Relaxed surfaces of Pt3Ga2 (R-3)

Miller indices refer to the conventional cell with roughly a = 5.4 Å, c = 19.4 Å. A slab's termination, or an adsorbate's site, needn't be the most stable one. Unless it was free, the lattice is the bulk crystal's, which may come from another functional.

A (0001) slab (8 Ga and 12 Pt atoms), relaxed in PBEsol:
20
Lattice="5.4201 0 0 -2.71 4.6939 0 0 0 25.1394" pbc="T T F"
Ga 0 0 7.249
Pt 2.889 0 7.384
Pt 1.266 2.192 7.384
Pt -1.445 2.502 7.384
Ga 2.71 1.565 9.332
Ga 0 3.129 9.337
Pt 2.535 0.004 11.324
Pt 4.149 2.193 11.324
Pt 1.446 2.497 11.324
Ga 0 0 11.542
Ga 0 3.129 13.597
Pt 3.974 0.632 13.815
Pt 1.271 0.936 13.815
Pt 2.885 3.125 13.815
Ga 0 0 15.803
Ga 2.71 1.565 15.807
Pt 1.445 0.627 17.755
Pt 4.154 0.938 17.755
Pt 2.531 3.129 17.755
Ga 0 3.129 17.89

A (01-18) slab (20 Ga and 30 Pt atoms), relaxed in PBEsol:
50
Lattice="5.4201 0 0 0 14.0957 0 0 0 26.5328" pbc="T T F"
Pt 4.056 10.151 7.34
Pt 1.237 9.955 7.47
Ga 5.389 7.878 8.192
Pt 2.853 8.033 8.305
Ga 5.398 11.826 8.591
Pt 1.33 6.057 9.285
Pt 4.028 5.846 9.397
Ga 2.724 10.376 9.373
Pt 5.287 0.005 9.837
Ga 2.72 0.011 9.99
Ga 2.706 3.862 10.232
Pt 0.173 3.876 10.385
Ga 2.743 7.557 10.75
Pt 1.418 12.056 10.704
Pt 4.133 11.854 10.843
Pt 3.965 1.948 11.337
Ga 0.04 6.153 11.422
Pt 1.29 1.702 11.503
Pt 2.545 9.869 11.83
Ga 0.004 9.985 12.006
Ga 0.001 13.781 12.455
Pt 2.881 13.819 12.654
Pt 4.203 7.897 12.765
Ga 5.396 3.357 12.903
Pt 1.488 7.593 12.926
Ga 2.735 2.021 13.63
Pt 1.222 11.881 13.607
Pt 3.927 11.577 13.768
Pt 5.249 5.654 13.879
Ga 2.709 5.693 14.077
Ga 2.706 9.488 14.527
Pt 0.165 9.605 14.703
Pt 1.42 3.676 15.03
Ga 2.67 13.321 15.11
Pt 4.165 3.429 15.195
Pt 3.997 7.62 15.69
Pt 1.292 7.417 15.829
Ga 5.388 11.917 15.783
Pt 2.537 1.501 16.148
Ga 0.004 1.516 16.301
Ga 5.41 5.367 16.543
Pt 2.843 5.372 16.696
Pt 4.102 13.628 17.136
Ga 5.406 9.097 17.16
Pt 1.38 13.417 17.248
Ga 2.733 7.648 17.942
Pt 5.277 11.44 18.228
Ga 2.741 11.596 18.341
Pt 1.473 9.518 19.062
Pt 4.074 9.322 19.193

A (10-17) slab (20 Ga and 30 Pt atoms), relaxed in PBEsol:
50
Lattice="5.4201 0 0 -2.71 12.7267 0 0 0 27.3622" pbc="T T F"
Pt -1.305 11.671 7.359
Pt 1.512 11.871 7.52
Ga 0.005 1.174 8.35
Pt 2.563 1.02 8.435
Ga 2.785 9.898 8.473
Ga 0.017 11.34 9.373
Pt 4.029 2.963 9.536
Pt 1.311 3.107 9.617
Pt 2.953 7.578 9.589
Ga 0.057 7.581 9.733
Ga 2.64 5.123 10.256
Pt -0.221 5.137 10.612
Pt 1.346 9.571 10.58
Pt -1.384 9.777 10.756
Ga 2.666 1.369 10.901
Ga -0.061 2.745 11.681
Pt 0.194 11.714 11.836
Pt 1.485 6.901 11.851
Ga 2.726 11.56 12.043
Pt -1.249 7.177 12.127
Pt 1.245 0.872 12.898
Ga 0.023 9.166 13.024
Pt 3.946 1.149 13.075
Ga 0.057 5.381 13.232
Pt 2.536 9.059 13.197
Ga 2.653 6.738 14.131
Pt 0.174 3.059 14.166
Ga 2.687 2.953 14.338
Pt -1.236 10.969 14.287
Pt 1.465 11.247 14.464
Pt 3.959 4.941 15.235
Ga -0.016 0.559 15.319
Pt 2.516 0.404 15.527
Pt 1.225 5.218 15.511
Ga 2.772 9.373 15.681
Ga 0.044 10.75 16.461
Pt 4.094 2.341 16.607
Pt 1.364 2.548 16.782
Pt 2.931 6.981 16.75
Ga 0.07 6.995 17.106
Ga 2.653 4.538 17.629
Pt 1.399 9.012 17.745
Pt -0.243 4.54 17.773
Pt -1.319 9.155 17.826
Ga 2.693 0.779 17.989
Ga -0.075 2.221 18.889
Pt 0.147 11.099 18.927
Ga 2.705 10.945 19.013
Pt 1.198 0.248 19.842
Pt 4.015 0.448 20.003
